Relaxed structures: Fm-3m VN(100) on Pnma Sb2Se3(101)

8 cells of VN(100) on 1 of Sb2Se3(101), with [001] along [010]; the film is strained by +1.9% and −2.6% in the plane and +0.5% along its normal. The learned potential PET-MAD placed the film on the substrate, for up to three pairs of terminations. DFT then relaxed up to 6 Å on each side of the interface, with the rest of the substrate held and the rest of the film rigid, and the same atoms of each slab alone.

The interface (48 N, 24 Sb, 36 Se and 48 V atoms), relaxed in r2SCAN+rVV10:
156
Lattice="3.9915 0 0 0 16.7098 0 0 0 51.2" pbc="T T F"
Se 2.996 14.915 6.774
Se 0.998 11.791 8.032
Sb 1.002 14.415 8.432
Se 0.988 8.284 8.47
Sb 2.983 6.592 8.931
Se 0.995 4.117 9.895
Sb 2.994 11.035 9.859
Sb 2.987 1.997 10.51
Se 2.996 13.41 10.869
Se 0.995 0.184 11.234
Se 2.987 6.963 11.528
Se 1.001 10.396 12.043
Sb 0.987 5.099 12.274
Se 2.994 2.97 12.905
Sb 0.998 12.845 12.921
Sb 0.998 0.626 13.885
Se 2.994 15.548 14.048
Sb 2.994 9.497 14.386
Se 2.994 12.143 14.763
Se 2.994 6.311 14.957
Se 0.998 9.389 16.178
Se 0.998 3.556 16.372
Sb 0.998 6.202 16.749
Se 0.998 0.151 17.087
Sb 2.994 15.073 17.25
Sb 2.994 2.855 18.215
Se 0.998 12.729 18.23
Sb 2.994 10.597 18.846
Se 2.994 5.293 19.122
Se 0.998 8.777 19.603
Se 2.994 15.53 19.883
Se 0.998 2.304 20.364
Sb 0.998 13.71 20.64
Sb 0.998 4.742 21.272
Se 2.994 11.578 21.256
Sb 0.998 9.234 22.236
Se 2.994 7.446 22.399
Sb 2.994 1.395 22.737
Se 2.994 4.041 23.114
Se 2.994 14.918 23.308
Se 0.998 1.286 24.529
Se 0.998 12.164 24.724
Sb 0.998 14.809 25.101
Se 0.998 8.759 25.438
Sb 2.994 6.971 25.601
Sb 2.994 11.462 26.566
Se 0.998 4.33 26.725
Sb 2.994 2.066 27.494
Se 2.994 13.841 27.69
Se 0.999 0.325 28.177
Se 2.995 7.151 28.276
Se 0.998 10.857 28.506
Sb 1 5.25 29.096
Sb 0.997 13.151 29.74
Se 2.995 3.233 29.889
Sb 2.994 9.506 30.249
Sb 0.999 0.871 31.225
Se 2.994 11.927 31.436
Se 2.995 15.772 31.455
Se 0.998 8.384 31.612
N 0.999 3.089 33.926
N 2.995 1.05 33.978
N 2.995 5.064 33.978
N 0.999 11.449 34.023
V 0.999 1.17 34.132
N 0.999 7.038 34.085
V 0.999 9.001 34.147
N 2.995 9.224 34.052
V 2.995 11.629 34.121
N 2.995 13.627 34.062
N 0.999 15.647 34.053
V 2.995 15.773 34.132
V 2.995 3.06 34.245
V 0.999 13.549 34.246
V 0.999 5.023 34.272
V 2.995 7.019 34.278
V 2.995 0.802 36.013
V 2.994 9.253 35.978
V 1 11.515 35.972
V 2.994 13.289 36.047
V 0.999 15.652 36.033
N 0.999 0.994 36.133
V 0.999 3.115 36.074
V 2.995 5.043 36.12
V 0.999 7.434 36.075
N 2.995 11.295 36.143
N 2.995 2.977 36.153
N 0.999 5.175 36.182
N 2.995 7.158 36.175
N 0.999 9.424 36.16
N 0.999 13.555 36.176
N 2.995 15.504 36.161
N 2.994 0.891 38.16
N 0.999 3.115 38.167
N 2.994 5.057 38.191
V 2.997 7.107 38.242
N 1 7.287 38.174
N 2.995 9.258 38.197
N 0.999 11.468 38.184
N 2.995 13.446 38.175
N 0.999 15.669 38.185
V 0.999 1.104 38.293
V 2.996 2.911 38.285
V 0.997 5.271 38.309
V 0.999 9.463 38.292
V 2.995 11.303 38.264
V 1 13.664 38.264
V 2.994 15.506 38.272
N 0.999 0.895 40.238
V 2.995 0.895 40.238
V 0.999 2.984 40.238
N 2.995 2.984 40.238
N 0.999 5.072 40.238
V 2.995 5.072 40.238
V 0.999 7.161 40.238
N 2.995 7.161 40.238
N 0.999 9.25 40.238
V 2.995 9.25 40.238
V 0.999 11.339 40.238
N 2.995 11.339 40.238
N 0.999 13.427 40.238
V 2.995 13.427 40.238
V 0.999 15.516 40.238
N 2.995 15.516 40.238
N 2.997 0.896 42.274
N 1.001 2.985 42.274
N 2.997 5.073 42.274
N 1.001 7.162 42.274
N 2.997 9.251 42.274
N 1.001 11.339 42.274
N 2.997 13.428 42.274
N 1.001 15.517 42.274
V 1 0.895 42.392
V 2.995 2.984 42.392
V 1 5.073 42.392
V 2.995 7.162 42.392
V 1 9.251 42.392
V 2.995 11.339 42.392
V 1 13.428 42.392
V 2.995 15.517 42.392
V 2.994 0.89 44.194
V 0.998 2.979 44.194
V 2.994 5.068 44.194
V 0.998 7.157 44.194
V 2.994 9.245 44.194
V 0.998 11.334 44.194
V 2.994 13.423 44.194
V 0.998 15.512 44.194
N 1.001 0.895 44.447
N 2.997 2.983 44.447
N 1.001 5.072 44.447
N 2.997 7.161 44.447
N 1.001 9.249 44.447
N 2.997 11.338 44.447
N 1.001 13.427 44.447
N 2.997 15.516 44.447

The strained slab of Fm-3m VN(100) alone (48 N and 48 V atoms), relaxed in r2SCAN+rVV10:
96
Lattice="3.9915 0 0 0 16.7098 0 0 0 24" pbc="T T F"
N 1 7.221 6.748
N 1 11.392 6.747
N 2.996 1.008 6.757
N 1.001 3.048 6.751
N 2.996 5.187 6.755
N 2.996 9.358 6.754
N 2.996 13.532 6.76
N 1 15.575 6.753
V 1.001 0.897 7.024
V 2.997 3.163 7.026
V 1.001 5.082 7.024
V 2.996 7.332 7.025
V 1.001 9.251 7.024
V 2.996 11.498 7.025
V 1.001 13.416 7.025
V 2.997 15.692 7.025
V 2.997 0.827 8.834
V 1.001 3.203 8.832
V 2.997 5.004 8.834
V 1.001 7.382 8.831
V 2.996 9.184 8.834
V 1.001 11.563 8.831
V 2.997 13.361 8.835
V 1.001 15.739 8.832
N 2.997 2.968 8.943
N 2.997 7.147 8.942
N 2.997 11.324 8.941
N 2.997 15.5 8.942
N 1.001 1.066 8.951
N 1.001 5.242 8.95
N 1.001 9.421 8.951
N 1.001 13.599 8.952
N 1.003 3.152 10.946
N 1.003 7.329 10.945
N 1.003 11.506 10.945
N 1.003 15.684 10.946
N 2.998 0.929 10.951
V 3.001 2.97 11.048
N 2.998 5.107 10.951
V 3.001 7.149 11.048
N 2.998 9.284 10.951
V 3 11.326 11.046
N 2.999 13.461 10.952
V 3 15.503 11.047
V 1.004 1.143 11.073
V 1.004 5.319 11.073
V 1.004 9.497 11.074
V 1.005 13.675 11.074
N 0.997 0.933 13.015
V 2.993 0.933 13.015
V 0.997 3.022 13.015
N 2.993 3.022 13.015
N 0.997 5.111 13.015
V 2.993 5.111 13.015
V 0.997 7.199 13.015
N 2.993 7.199 13.015
N 0.997 9.288 13.015
V 2.993 9.288 13.015
V 0.997 11.377 13.015
N 2.993 11.377 13.015
N 0.997 13.466 13.015
V 2.993 13.466 13.015
V 0.997 15.554 13.015
N 2.993 15.554 13.015
N 2.994 0.934 15.051
N 0.999 3.023 15.051
N 2.994 5.111 15.051
N 0.999 7.2 15.051
N 2.994 9.289 15.051
N 0.999 11.378 15.051
N 2.994 13.466 15.051
N 0.999 15.555 15.051
V 0.997 0.934 15.169
V 2.993 3.022 15.169
V 0.997 5.111 15.169
V 2.993 7.2 15.169
V 0.997 9.289 15.169
V 2.993 11.377 15.169
V 0.997 13.466 15.169
V 2.993 15.555 15.169
V 2.991 0.929 16.972
V 0.996 3.017 16.972
V 2.991 5.106 16.972
V 0.996 7.195 16.972
V 2.991 9.284 16.972
V 0.996 11.372 16.972
V 2.991 13.461 16.972
V 0.996 15.55 16.972
N 0.999 0.933 17.225
N 2.995 3.021 17.225
N 0.999 5.11 17.225
N 2.995 7.199 17.225
N 0.999 9.288 17.225
N 2.995 11.376 17.225
N 0.999 13.465 17.225
N 2.995 15.554 17.225
